Relaxed structures from a DFT study of these cases:
- interstitial Re in CoSi2 (Fm-3m)
- Re on Co's site in CoSi2 (Fm-3m)
- Re on Si's site in CoSi2 (Fm-3m)

They can include metastable forms and reference structures, such as a clean host or a free molecule. Learned potentials proposed many of the starting structures, and made any amorphous part.

A periodic cell (Co64ReSi128), relaxed in r2SCAN:
193
Lattice="0 10.632 10.632 10.632 0 10.632 10.632 10.632 0" pbc="T T T"
Co 2.658 2.658 0.007
Co 7.974 7.974 0
Si 1.239 1.239 1.239
Si 4.077 4.077 1.239
Si 6.654 6.654 1.332
Si 9.294 9.294 1.332
Co 2.658 0.007 2.658
Co 0.007 2.658 2.658
Re 2.658 2.658 2.658
Co 5.309 2.658 2.658
Co 2.658 5.309 2.658
Si 6.666 3.986 3.986
Si 9.304 6.644 3.986
Si 3.986 6.666 3.986
Si 6.654 6.654 3.984
Si 6.644 9.304 3.986
Si 9.294 9.294 3.984
Si 11.962 9.282 3.986
Si 9.282 11.962 3.986
Si 4.077 1.239 4.077
Si 1.239 4.077 4.077
Si 4.077 4.077 4.077
Si 11.871 11.871 4.077
Co 2.658 2.658 5.309
Co 5.341 5.341 5.341
Co 10.63 5.317 5.317
Co 7.974 7.974 5.316
Co 5.317 10.63 5.317
Co 10.607 10.607 5.341
Si 9.304 3.986 6.644
Si 9.303 6.645 6.645
Si 11.962 6.644 6.644
Si 3.986 9.304 6.644
Si 6.645 9.303 6.645
Si 6.644 11.962 6.644
Si 6.654 1.332 6.654
Si 3.986 3.986 6.666
Si 6.654 3.984 6.654
Si 1.332 6.654 6.654
Si 3.984 6.654 6.654
Si 6.66 6.66 6.66
Si 9.288 9.288 6.66
Si 11.964 9.294 6.654
Si 14.615 9.294 6.654
Si 9.294 11.964 6.654
Si 11.962 11.962 6.666
Si 14.618 11.962 6.666
Si 9.294 14.615 6.654
Si 11.962 14.618 6.666
Co 7.974 0 7.974
Co 7.974 5.316 7.974
Co 0 7.974 7.974
Co 5.316 7.974 7.974
Co 10.632 7.974 7.974
Co 15.947 7.974 7.974
Co 7.974 10.632 7.974
Co 13.29 10.633 7.976
Co 10.633 13.29 7.976
Co 15.946 13.29 7.976
Co 7.974 15.947 7.974
Co 13.29 15.946 7.976
Si 9.294 1.332 9.294
Si 6.644 3.986 9.304
Si 9.294 3.984 9.294
Si 11.962 3.986 9.282
Si 3.986 6.644 9.304
Si 6.645 6.645 9.303
Si 9.288 6.66 9.288
Si 11.964 6.654 9.294
Si 14.615 6.654 9.294
Si 1.332 9.294 9.294
Si 3.984 9.294 9.294
Si 6.66 9.288 9.288
Si 9.303 9.303 9.303
Si 11.962 9.304 9.304
Si 14.618 9.304 9.304
Si 17.277 9.303 9.303
Si 3.986 11.962 9.282
Si 6.654 11.964 9.294
Si 9.304 11.962 9.304
Si 11.961 11.961 9.309
Si 14.619 11.961 9.309
Si 17.276 11.962 9.304
Si 6.654 14.615 9.294
Si 9.304 14.618 9.304
Si 11.961 14.619 9.309
Si 14.619 14.619 9.309
Si 9.303 17.277 9.303
Si 11.962 17.276 9.304
Co 5.317 5.317 10.63
Co 10.607 5.341 10.607
Co 7.974 7.974 10.632
Co 13.29 7.976 10.633
Co 5.341 10.607 10.607
Co 10.63 10.63 10.63
Co 15.949 10.63 10.63
Co 7.976 13.29 10.633
Co 13.29 13.29 10.633
Co 18.604 13.29 10.633
Co 10.63 15.949 10.63
Co 13.29 18.604 10.633
Si 11.871 4.077 11.871
Si 4.077 11.871 11.871
Si 9.282 3.986 11.962
Si 6.644 6.644 11.962
Si 9.294 6.654 11.964
Si 11.962 6.666 11.962
Si 14.618 6.666 11.962
Si 3.986 9.282 11.962
Si 6.654 9.294 11.964
Si 9.304 9.304 11.962
Si 11.961 9.309 11.961
Si 14.619 9.309 11.961
Si 17.276 9.304 11.962
Si 6.666 11.962 11.962
Si 9.309 11.961 11.961
Si 11.961 11.961 11.961
Si 14.619 11.961 11.961
Si 17.271 11.961 11.961
Si 19.914 11.962 11.962
Si 6.666 14.618 11.962
Si 9.309 14.619 11.961
Si 11.961 14.619 11.961
Si 14.619 14.619 11.961
Si 17.271 14.619 11.961
Si 9.304 17.276 11.962
Si 11.961 17.271 11.961
Si 14.619 17.271 11.961
Si 11.962 19.914 11.962
Co 10.633 7.976 13.29
Co 15.946 7.976 13.29
Co 7.976 10.633 13.29
Co 13.29 10.633 13.29
Co 18.604 10.633 13.29
Co 10.633 13.29 13.29
Co 15.947 13.29 13.29
Co 7.976 15.946 13.29
Co 13.29 15.947 13.29
Co 18.604 15.946 13.29
Co 10.633 18.604 13.29
Co 15.946 18.604 13.29
Si 9.294 6.654 14.615
Si 11.962 6.666 14.618
Si 6.654 9.294 14.615
Si 9.304 9.304 14.618
Si 11.961 9.309 14.619
Si 14.619 9.309 14.619
Si 6.666 11.962 14.618
Si 9.309 11.961 14.619
Si 11.961 11.961 14.619
Si 14.619 11.961 14.619
Si 17.271 11.961 14.619
Si 9.309 14.619 14.619
Si 11.961 14.619 14.619
Si 14.619 14.619 14.619
Si 17.271 14.619 14.619
Si 19.914 14.618 14.618
Si 11.961 17.271 14.619
Si 14.619 17.271 14.619
Si 17.276 17.276 14.618
Si 14.618 19.914 14.618
Co 7.974 7.974 15.947
Co 13.29 7.976 15.946
Co 10.63 10.63 15.949
Co 7.976 13.29 15.946
Co 13.29 13.29 15.947
Co 18.604 13.29 15.946
Co 15.949 15.949 15.949
Co 13.29 18.604 15.946
Co 21.239 15.973 15.973
Co 15.973 21.239 15.973
Si 9.303 9.303 17.277
Si 11.962 9.304 17.276
Si 9.304 11.962 17.276
Si 11.961 11.961 17.271
Si 14.619 11.961 17.271
Si 11.961 14.619 17.271
Si 14.619 14.619 17.271
Si 17.276 14.618 17.276
Si 14.618 17.276 17.276
Si 17.277 17.277 17.277
Si 19.92 17.292 17.292
Si 17.292 19.92 17.292
Co 13.29 10.633 18.604
Co 10.633 13.29 18.604
Co 15.946 13.29 18.604
Co 13.29 15.946 18.604
Si 11.962 11.962 19.914
Si 14.618 14.618 19.914
Si 17.292 17.292 19.92
Si 19.92 19.92 19.92
Co 15.973 15.973 21.239
Co 21.239 21.239 21.239

A periodic cell (Co63ReSi128), relaxed in r2SCAN:
192
Lattice="0 10.632 10.632 10.632 0 10.632 10.632 10.632 0" pbc="T T T"
Si 3.975 3.961 1.314
Si 6.645 6.65 1.313
Si 9.297 9.334 1.343
Si 1.643 1.418 1.643
Co 7.982 5.333 2.647
Co 10.625 13.209 2.595
Co 10.637 8.004 2.666
Si 4.046 1.358 4.046
Si 1.314 3.961 3.975
Si 3.986 3.985 3.986
Si 6.651 4 3.981
Si 3.974 6.631 3.974
Si 6.639 6.642 3.977
Si 9.304 6.658 3.983
Si 6.612 9.272 4.002
Si 9.283 9.308 3.995
Si 11.984 9.292 4.025
Si 9.279 11.938 4.016
Si 11.977 11.938 4.07
Co 5.344 -0.002 5.344
Co 7.975 2.665 5.31
Co 5.308 5.318 5.308
Co 10.632 5.327 5.306
Co 7.966 7.968 5.316
Co 13.302 7.956 5.345
Co 10.624 10.62 5.327
Co 7.981 13.291 5.319
Co 13.287 13.299 5.33
Co 10.632 15.927 5.303
Si 6.635 3.991 6.635
Si 9.28 4.02 6.619
Si 1.313 6.65 6.645
Si 3.977 6.642 6.639
Si 6.633 6.647 6.633
Si 9.304 6.653 6.64
Si 4.002 9.272 6.612
Si 6.643 9.307 6.643
Si 9.295 9.293 6.65
Si 6.645 11.961 6.645
Si 6.653 1.339 6.653
Si 3.981 4 6.651
Si 11.961 6.64 6.655
Si 11.963 9.295 6.656
Si 14.63 9.301 6.665
Si 9.302 11.961 6.656
Si 11.959 11.961 6.665
Si 14.622 11.962 6.656
Si 9.303 14.62 6.651
Si 11.961 14.625 6.656
Co 10.615 2.701 7.924
Co 5.31 2.665 7.975
Co 2.647 5.333 7.982
Co 7.958 5.336 7.958
Co 13.296 5.311 7.984
Co 5.316 7.968 7.966
Co 10.63 7.972 7.979
Co 7.974 10.631 7.974
Co 13.289 10.63 7.976
Co 5.319 13.291 7.981
Co 10.632 13.294 7.978
Co 7.985 15.953 7.985
Si 9.198 1.415 9.198
Si 6.619 4.02 9.28
Si 9.279 4.016 9.279
Si 11.956 4.003 9.286
Si 9.297 6.645 9.297
Si 11.958 6.643 9.302
Si 14.62 6.641 9.309
Si 3.983 6.658 9.304
Si 6.64 6.653 9.304
Si 1.343 9.334 9.297
Si 3.995 9.308 9.283
Si 6.65 9.293 9.295
Si 9.303 9.305 9.303
Si 11.96 9.302 9.305
Si 14.611 9.292 9.302
Si 17.275 9.307 9.307
Si 4.016 11.938 9.279
Si 6.656 11.961 9.302
Si 9.303 11.962 9.303
Si 11.96 11.963 9.305
Si 14.607 11.967 9.302
Si 17.25 11.958 9.298
Si 6.651 14.62 9.303
Si 9.31 14.625 9.31
Si 11.956 14.628 9.306
Si 14.609 14.629 9.301
Si 9.308 17.292 9.308
Si 11.963 17.3 9.316
Co 7.924 2.701 10.615
Co 5.306 5.327 10.632
Co 10.624 5.301 10.624
Co 2.666 8.004 10.637
Co 7.979 7.972 10.63
Co 13.283 7.966 10.631
Co 18.629 8.004 10.633
Co 5.327 10.62 10.624
Co 10.631 10.632 10.631
Co 15.925 10.626 10.625
Co 2.595 13.209 10.625
Co 7.978 13.294 10.632
Co 13.285 13.298 10.631
Co 5.303 15.927 10.632
Co 10.636 15.962 10.636
Re 10.785 0.389 10.785
Si 9.286 4.003 11.956
Si 11.951 4.005 11.951
Si 6.655 6.64 11.961
Si 9.302 6.643 11.958
Si 11.955 6.641 11.955
Si 14.608 6.632 11.957
Si 4.025 9.292 11.984
Si 6.656 9.295 11.963
Si 9.305 9.302 11.96
Si 11.958 9.3 11.958
Si 14.607 9.296 11.957
Si 17.256 9.297 11.957
Si 4.07 11.938 11.977
Si 6.665 11.961 11.959
Si 9.305 11.963 11.96
Si 11.959 11.964 11.959
Si 14.601 11.966 11.959
Si 17.21 11.962 11.954
Si 6.656 14.625 11.961
Si 9.306 14.628 11.956
Si 11.961 14.629 11.961
Si 14.606 14.631 11.961
Si 17.253 14.645 11.973
Si 9.316 17.3 11.963
Si 11.958 17.299 11.958
Si 14.625 17.291 11.965
Si 12.029 19.926 12.029
Si 19.676 12.032 12.069
Co 7.984 5.311 13.296
Co 13.277 5.292 13.277
Co 5.345 7.956 13.302
Co 10.631 7.966 13.283
Co 15.932 7.959 13.278
Co 7.976 10.63 13.289
Co 13.286 10.631 13.286
Co 18.532 10.615 13.328
Co 5.33 13.299 13.287
Co 10.631 13.298 13.285
Co 15.935 13.304 13.29
Co 13.285 15.97 13.285
Co 13.414 21.224 13.414
Si 9.309 6.641 14.62
Si 11.957 6.632 14.608
Si 6.665 9.301 14.63
Si 9.302 9.292 14.611
Si 11.957 9.296 14.607
Si 14.611 9.297 14.611
Si 6.656 11.962 14.622
Si 9.302 11.967 14.607
Si 11.959 11.966 14.601
Si 14.611 11.964 14.611
Si 17.249 11.98 14.637
Si 9.301 14.629 14.609
Si 11.961 14.631 14.606
Si 14.616 14.636 14.616
Si 17.279 14.618 14.624
Si 19.948 14.592 14.602
Si 11.965 17.291 14.625
Si 14.627 17.27 14.627
Si 17.293 17.265 14.631
Si 14.687 19.876 14.687
Co 13.278 7.959 15.932
Co 10.625 10.626 15.925
Co 15.941 10.633 15.941
Co 13.29 13.304 15.935
Co 15.955 15.945 15.955
Co 18.619 18.597 15.955
Si 11.954 11.962 17.21
Si 14.637 11.98 17.249
Si 9.307 9.307 17.275
Si 11.957 9.297 17.256
Si 9.298 11.958 17.25
Si 11.973 14.645 17.253
Si 14.624 14.618 17.279
Si 17.285 14.62 17.285
Si 14.631 17.265 17.293
Si 17.287 17.272 17.287
Si 19.953 17.278 17.286
Si 17.29 19.919 17.29
Co 13.328 10.615 18.532
Co 10.633 8.004 18.629
Co 15.955 18.597 18.619
Co 18.609 21.254 18.609
Si 12.069 12.032 19.676
Si 14.602 14.592 19.948
Si 17.286 17.278 19.953
Si 19.981 19.995 19.981

A periodic cell (Co64ReSi127), relaxed in r2SCAN:
192
Lattice="0 10.632 10.632 10.632 0 10.632 10.632 10.632 0" pbc="T T T"
Co 0.001 0.001 0.001
Co 2.657 2.657 0.001
Co 5.323 5.323 -0.002
Co 7.967 7.967 -0.002
Re 1.329 1.329 1.329
Si 4.002 4.002 1.322
Si 6.645 6.645 1.332
Si 9.288 9.288 1.322
Co 2.657 0.001 2.657
Co 0.001 2.657 2.657
Co 5.316 2.657 2.657
Co 2.657 5.316 2.657
Co 7.975 5.315 2.659
Co 5.315 7.975 2.659
Co 10.633 7.974 2.657
Co 7.974 10.633 2.657
Si 4.002 1.322 4.002
Si 1.322 4.002 4.002
Si 3.984 3.984 3.984
Si 6.646 3.988 3.988
Si 3.988 6.646 3.988
Si 6.645 6.645 3.984
Si 9.302 6.644 3.988
Si 6.644 9.302 3.988
Si 9.306 9.306 3.984
Si 11.968 9.288 4.002
Si 9.288 11.968 4.002
Si 11.961 11.961 4.015
Co 5.323 -0.002 5.323
Co 2.657 2.657 5.316
Co 7.975 2.659 5.315
Co -0.002 5.323 5.323
Co 5.316 5.316 5.316
Co 10.631 5.315 5.315
Co 2.659 7.975 5.315
Co 7.974 7.974 5.316
Co 13.292 7.967 5.323
Co 5.315 10.631 5.315
Co 10.633 10.633 5.316
Co 7.967 13.292 5.323
Si 6.645 1.332 6.645
Si 3.988 3.988 6.646
Si 6.645 3.984 6.645
Si 9.302 3.988 6.644
Si 1.332 6.645 6.645
Si 3.984 6.645 6.645
Si 6.645 6.645 6.645
Si 9.306 6.645 6.645
Si 11.958 6.645 6.645
Si 3.988 9.302 6.644
Si 6.645 9.306 6.645
Si 9.302 9.302 6.646
Si 11.96 9.301 6.649
Si 14.616 9.305 6.644
Si 6.645 11.958 6.645
Si 9.301 11.96 6.649
Si 14.621 11.962 6.649
Si 9.305 14.616 6.644
Si 11.962 14.621 6.649
Si 11.961 11.961 6.654
Co 7.967 -0.002 7.967
Co 5.315 2.659 7.975
Co 10.633 2.657 7.974
Co 2.659 5.315 7.975
Co 7.974 5.316 7.974
Co 13.292 5.323 7.967
Co -0.002 7.967 7.967
Co 5.316 7.974 7.974
Co 10.631 7.975 7.975
Co 15.947 7.975 7.975
Co 2.657 10.633 7.974
Co 7.975 10.631 7.975
Co 13.289 10.632 7.974
Co 5.323 13.292 7.967
Co 10.632 13.289 7.974
Co 7.975 15.947 7.975
Si 9.288 1.322 9.288
Si 6.644 3.988 9.302
Si 9.306 3.984 9.306
Si 11.968 4.002 9.288
Si 3.988 6.644 9.302
Si 6.645 6.645 9.306
Si 9.302 6.646 9.302
Si 11.96 6.649 9.301
Si 14.616 6.644 9.305
Si 1.322 9.288 9.288
Si 3.984 9.306 9.306
Si 6.646 9.302 9.302
Si 9.303 9.303 9.303
Si 11.962 9.303 9.303
Si 14.619 9.303 9.303
Si 17.278 9.305 9.305
Si 4.002 11.968 9.288
Si 6.649 11.96 9.301
Si 9.303 11.962 9.303
Si 11.961 11.961 9.304
Si 14.619 11.96 9.303
Si 17.273 11.962 9.301
Si 6.644 14.616 9.305
Si 9.303 14.619 9.303
Si 11.96 14.619 9.303
Si 14.619 14.619 9.303
Si 9.305 17.278 9.305
Si 11.962 17.273 9.301
Co 7.974 2.657 10.633
Co 5.315 5.315 10.631
Co 10.633 5.316 10.633
Co 2.657 7.974 10.633
Co 7.975 7.975 10.631
Co 13.289 7.974 10.632
Co 5.316 10.633 10.633
Co 10.632 10.632 10.632
Co 15.948 10.632 10.632
Co 7.974 13.289 10.632
Co 13.29 13.29 10.632
Co 10.632 15.948 10.632
Si 9.288 4.002 11.968
Si 11.961 4.015 11.961
Si 6.645 6.645 11.958
Si 9.301 6.649 11.96
Si 14.621 6.649 11.962
Si 11.961 6.654 11.961
Si 4.002 9.288 11.968
Si 6.649 9.301 11.96
Si 9.303 9.303 11.962
Si 11.961 9.304 11.961
Si 14.619 9.303 11.96
Si 17.273 9.301 11.962
Si 4.015 11.961 11.961
Si 6.654 11.961 11.961
Si 9.304 11.961 11.961
Si 11.961 11.961 11.961
Si 14.617 11.961 11.961
Si 17.268 11.961 11.961
Si 19.906 11.961 11.961
Si 6.649 14.621 11.962
Si 9.303 14.619 11.96
Si 11.961 14.617 11.961
Si 14.619 14.619 11.962
Si 17.273 14.621 11.96
Si 9.301 17.273 11.962
Si 11.961 17.268 11.961
Si 14.621 17.273 11.96
Si 11.961 19.906 11.961
Co 7.967 5.323 13.292
Co 5.323 7.967 13.292
Co 10.632 7.974 13.289
Co 7.974 10.632 13.289
Co 13.29 10.632 13.29
Co 10.632 13.29 13.29
Co 15.948 13.289 13.289
Co 13.289 15.948 13.289
Si 9.305 6.644 14.616
Si 11.962 6.649 14.621
Si 6.644 9.305 14.616
Si 9.303 9.303 14.619
Si 11.96 9.303 14.619
Si 14.619 9.303 14.619
Si 6.649 11.962 14.621
Si 9.303 11.96 14.619
Si 11.961 11.961 14.617
Si 14.619 11.962 14.619
Si 17.273 11.96 14.621
Si 9.303 14.619 14.619
Si 11.962 14.619 14.619
Si 14.619 14.619 14.619
Si 17.278 14.616 14.616
Si 19.93 14.624 14.624
Si 11.96 17.273 14.621
Si 14.616 17.278 14.616
Si 17.277 17.277 14.628
Si 14.624 19.93 14.624
Co 7.975 7.975 15.947
Co 10.632 10.632 15.948
Co 13.289 13.289 15.948
Co 15.947 15.947 15.947
Si 9.305 9.305 17.278
Si 11.962 9.301 17.273
Si 9.301 11.962 17.273
Si 11.961 11.961 17.268
Si 14.621 11.96 17.273
Si 11.96 14.621 17.273
Si 14.616 14.616 17.278
Si 17.277 14.628 17.277
Si 14.628 17.277 17.277
Si 17.277 17.277 17.277
Si 19.926 17.277 17.277
Si 17.277 19.926 17.277
Si 11.961 11.961 19.906
Si 14.624 14.624 19.93
Si 17.277 17.277 19.926
Si 19.93 19.93 19.93
